Relaxed point defects in Ag2ZnSiS4 (I-4)

Each is one defect in a periodic cell, named by the atoms that it adds and removes. Nearby atoms may have rearranged, and its site needn't be the most stable one. Unless it was free, the lattice is the bulk crystal's, which may come from another functional.

Zn in place of one Si atom (Ag12S24Si5Zn7, charge -2), relaxed in r2SCAN:
48
Lattice="-8.5583 2.8528 -5.1046 -2.8528 8.5583 5.1046 2.8528 8.5583 -5.1046" pbc="T T T"
Ag -5.696 11.403 -10.196
Ag -5.671 8.469 -7.717
Si -2.853 11.363 -7.658
Ag -5.752 14.283 -7.548
S -4.157 10.186 -6.467
S -7.239 6.836 -6.405
S -7.24 12.533 -6.378
Zn -5.72 5.6 -5.086
Ag -2.851 8.543 -5.051
Zn -5.598 11.405 -5.109
Zn -5.799 17.142 -5.122
S -4.449 12.85 -3.858
S -6.926 15.656 -3.897
S -4.601 7.22 -3.764
S -6.843 9.888 -3.801
S -6.917 4.169 -3.67
S 1.21 7.22 -3.693
S -1.106 9.89 -3.735
Ag -2.851 5.71 -2.619
Si -5.726 8.566 -2.561
Ag -2.88 11.38 -2.633
Si 0.036 8.557 -2.532
Ag -8.525 11.45 -2.519
Zn -5.696 14.263 -2.546
Ag -2.849 17.104 -2.485
S -1.312 1.696 -1.352
S -4.346 3.98 -1.381
S -1.337 7.405 -1.359
S -10.108 9.766 -1.43
S -1.358 13.136 -1.389
S -7.051 7.447 -1.336
S -4.389 9.703 -1.332
S -7.12 13.023 -1.239
S -4.296 15.527 -1.236
Zn -2.852 2.841 -0.013
Ag -5.728 5.69 -0.043
Ag -0.002 5.717 0.003
Zn -2.859 8.563 -0.007
Ag -5.689 11.439 0.023
Ag -0.024 11.45 -0.015
Zn -2.838 14.358 -0.022
S -1.706 4.377 1.334
S -4.021 7.024 1.274
S -7.418 10.07 1.318
S -1.709 10.094 1.317
S -3.952 12.754 1.322
Si -2.886 5.718 2.52
Si -2.838 11.422 2.546

Si in place of one S atom (Ag12S23Si7Zn6, charge -2), relaxed in r2SCAN:
48
Lattice="-8.5583 2.8528 -5.1046 -2.8528 8.5583 5.1046 2.8528 8.5583 -5.1046" pbc="T T T"
Ag -5.783 8.508 -7.706
Ag -5.715 14.173 -7.546
S -4.232 10.24 -6.576
S -7.309 6.869 -6.433
S -7.269 12.477 -6.43
Zn -5.755 5.733 -5.107
Ag -2.976 8.685 -5.087
Zn -0.046 11.421 -5.124
Ag -8.432 14.261 -5.074
Zn -5.693 17.083 -5.076
Zn -5.59 11.514 -5.029
Ag -2.854 14.334 -4.992
S -6.859 4.163 -3.788
S -4.596 7.243 -3.765
S 1.142 7.221 -3.801
S -6.859 9.85 -3.827
S -1.161 9.879 -3.778
Si -4.298 12.892 -3.77
S -6.847 15.646 -3.704
Si -5.695 2.816 -2.591
Ag -2.883 5.693 -2.619
Si -0.014 8.545 -2.593
Ag -2.895 11.361 -2.586
Si -5.598 14.229 -2.584
Si -5.762 8.554 -2.55
Ag -8.422 11.445 -2.544
Ag -2.897 16.998 -2.538
S -1.356 1.682 -1.374
S -4.37 4.003 -1.401
S -7.056 7.374 -1.357
S -1.363 7.378 -1.403
S -9.998 9.734 -1.362
S -4.441 9.639 -1.268
S -1.234 13.136 -1.269
S -7.089 13.213 -1.319
S -4.458 15.504 -1.204
Ag -5.733 11.502 -0.112
Zn -2.876 14.283 -0.085
Ag -0.072 5.724 0.038
Zn -2.816 8.567 -0.015
S -7.35 10.083 1.304
S -1.673 10.1 1.333
S -3.989 12.729 1.295
S -1.698 4.329 1.373
S -3.906 7.053 1.357
Si -2.874 11.399 2.526
Si -2.806 5.705 2.586
Ag -2.844 8.538 5.067

Si in place of one S atom (Ag12S23Si7Zn6, charge -1, atomic moments summing to 0.5 μB), relaxed in r2SCAN:
48
Lattice="-8.5583 2.8528 -5.1046 -2.8528 8.5583 5.1046 2.8528 8.5583 -5.1046" pbc="T T T"
Ag -5.777 8.518 -7.705
Si -2.861 11.376 -7.683
Ag -5.694 14.264 -7.53
S -4.235 10.229 -6.549
S -7.272 12.513 -6.455
S -7.275 6.855 -6.431
Zn -5.751 5.72 -5.062
Ag -2.969 8.664 -5.076
Zn -5.724 11.401 -5.06
Ag -8.495 14.264 -5.099
Zn -5.684 17.078 -5.096
Ag -2.751 14.118 -4.923
S 1.141 7.236 -3.794
S -6.917 9.794 -3.777
S -1.151 9.884 -3.815
Si -4.484 12.874 -3.814
S -6.885 4.179 -3.743
S -4.577 7.233 -3.745
S -6.871 15.634 -3.74
Ag -2.751 11.569 -2.721
Ag -2.839 5.686 -2.615
Si -0.021 8.559 -2.594
Si -5.726 8.55 -2.528
Ag -8.475 11.445 -2.538
Si -5.697 14.275 -2.529
Ag -2.897 17.032 -2.541
S -1.327 1.667 -1.382
S -4.335 3.979 -1.415
S -1.363 7.4 -1.393
S -10.013 9.722 -1.351
S -4.352 9.756 -1.401
S -7.086 13.174 -1.282
S -1.261 13.16 -1.277
S -6.94 7.35 -1.237
S -4.457 15.5 -1.229
Ag -5.72 11.428 -0.063
Zn -2.839 2.848 -0.037
Ag -0.086 5.694 -0.018
Zn -2.842 8.609 -0.043
Ag -11.386 11.4 -0.018
Zn -2.885 14.307 -0.045
S -3.928 7.068 1.341
S -7.383 10.079 1.308
S -1.671 10.09 1.331
S -3.983 12.717 1.288
S -1.7 4.339 1.378
Si -2.854 11.4 2.527
Si -2.813 5.725 2.57

Si in place of one Ag atom (Ag11S24Si7Zn6, charge +3), loosely relaxed in r2SCAN:
48
Lattice="-8.5583 2.8528 -5.1046 -2.8528 8.5583 5.1046 2.8528 8.5583 -5.1046" pbc="T T T"
Ag -5.761 8.572 -7.695
Si -2.913 11.261 -7.622
S -7.22 6.874 -6.452
S -7.137 12.666 -6.486
S -4.226 10.172 -6.398
Zn -5.629 5.797 -5.244
Ag -8.541 8.612 -5.129
Zn -5.713 11.43 -5.082
Ag -8.475 14.288 -5.083
Ag -2.919 8.46 -5.04
Zn -0.346 11.721 -4.883
Zn -5.54 17.027 -4.914
S 1.378 7.443 -3.981
S -7.048 3.945 -3.949
S -6.872 9.896 -3.78
S -1.178 9.897 -3.841
S -4.541 12.947 -3.767
S -4.614 7.151 -3.701
S -6.85 15.6 -3.702
Ag -8.58 5.775 -2.661
Ag -2.781 5.718 -2.601
Si -5.742 8.561 -2.56
Si 0.095 8.734 -2.603
Ag -2.921 11.373 -2.577
Si -0.172 14.364 -2.57
Ag -8.523 11.34 -2.518
Si -5.7 14.23 -2.523
Ag -2.868 17.104 -2.425
S -4.505 4.079 -1.459
S -1.169 7.412 -1.52
S -7.145 7.417 -1.409
S -1.313 13.052 -1.359
S -4.382 9.666 -1.342
S -7.02 13.053 -1.318
S -4.381 15.371 -1.26
S -1.073 1.492 -1.151
S -10.286 9.909 -1.164
Zn -2.768 8.515 -0.135
Zn -2.972 13.985 -0.116
Ag -5.78 5.788 -0.008
Si -11.392 11.405 -0.02
Ag -5.644 11.393 -0.016
S -4.072 7.141 1.289
S -1.574 9.993 1.273
S -1.745 4.561 1.353
S -7.329 10.08 1.395
S -3.974 12.589 1.457
Si -2.663 11.286 2.528

Si in place of one Ag atom (Ag11S24Si7Zn6, charge +2, atomic moments summing to 0.6 μB), loosely relaxed in r2SCAN:
48
Lattice="-8.5583 2.8528 -5.1046 -2.8528 8.5583 5.1046 2.8528 8.5583 -5.1046" pbc="T T T"
Ag -5.711 8.545 -7.675
Si -2.893 11.294 -7.647
S -7.183 12.627 -6.451
S -7.243 6.904 -6.449
S -4.212 10.202 -6.414
Zn -5.729 5.726 -5.19
Ag -8.556 8.617 -5.094
Zn -5.71 11.425 -5.076
Ag -2.864 14.295 -5.085
Ag -2.892 8.5 -5.039
Ag -8.559 14.235 -5.046
Zn -5.62 17.035 -4.993
S -7.021 3.975 -3.925
S 1.326 7.385 -3.903
S -4.622 7.168 -3.751
S -6.869 9.898 -3.754
S -1.157 9.918 -3.812
S -4.542 12.941 -3.751
S -6.865 15.568 -3.734
Ag -8.544 5.712 -2.614
Ag -2.844 5.72 -2.596
Si -5.739 8.539 -2.553
Si 0.048 8.685 -2.578
Si -0.066 14.271 -2.561
Ag -8.539 11.367 -2.495
Ag -2.91 11.376 -2.543
Si -5.7 14.245 -2.526
Ag -2.829 17.137 -2.487
S -1.234 7.408 -1.459
S -4.466 4.037 -1.43
S -7.089 7.372 -1.37
S -1.3 1.742 -1.25
S -4.393 9.664 -1.33
S -7.03 13.086 -1.31
S -1.31 13.056 -1.35
S -4.376 15.428 -1.313
S -10.126 9.714 -1.203
Zn -2.804 8.526 -0.078
Zn -2.836 14.225 -0.093
Zn -2.953 2.98 0.024
Ag -5.643 11.417 0.001
S -1.7 4.451 1.342
S -4.004 7.077 1.34
S -7.361 10.073 1.349
S -3.959 12.75 1.345
S -1.687 10.024 1.366
Si -2.791 11.42 2.522
Si -2.856 8.53 4.975

Si in place of one Zn atom (Ag12S24Si7Zn5, charge +2), relaxed in r2SCAN:
48
Lattice="-8.5583 2.8528 -5.1046 -2.8528 8.5583 5.1046 2.8528 8.5583 -5.1046" pbc="T T T"
Ag -5.713 8.497 -7.634
Ag -5.712 14.299 -7.617
S -7.244 6.845 -6.42
S -4.266 10.306 -6.295
S -7.147 12.477 -6.33
Zn -5.72 5.699 -5.103
Si -5.709 11.412 -5.107
Ag -2.724 8.498 -5.046
S -6.796 9.987 -3.887
S -4.634 12.864 -3.893
S -4.525 7.242 -3.785
S 1.201 7.173 -3.765
S -6.862 15.602 -3.791
S -6.905 4.207 -3.727
S -1.036 9.874 -3.737
Ag -2.859 5.664 -2.552
Si 0.011 8.442 -2.566
Si -5.611 8.593 -2.57
Ag -8.627 11.424 -2.555
Ag -2.802 11.378 -2.581
Si -5.727 2.943 -2.51
Si -5.806 14.248 -2.547
S -1.321 1.675 -1.371
S -7.048 7.534 -1.42
S -10.109 9.733 -1.363
S -1.341 13.086 -1.398
S -4.369 15.336 -1.419
S -4.401 4.019 -1.263
S -1.348 7.396 -1.338
S -4.367 9.79 -1.346
S -7.058 13.048 -1.334
Ag -5.754 5.797 -0.093
Ag -0.002 0.011 -0.009
Zn -2.775 2.855 -0.02
Ag -0.036 5.705 -0.039
Zn -8.583 8.628 -0.022
Zn -2.871 8.583 0.009
Ag -0.02 11.474 0.025
Zn -2.847 14.215 -0.018
Ag -5.771 11.347 0.118
S -4.021 7.019 1.294
S -1.698 10.103 1.309
S -4.018 12.731 1.327
S -1.667 4.372 1.353
S -7.506 10.065 1.467
Si -2.863 5.707 2.518
Si -2.857 11.41 2.539
Ag -5.687 8.546 2.551
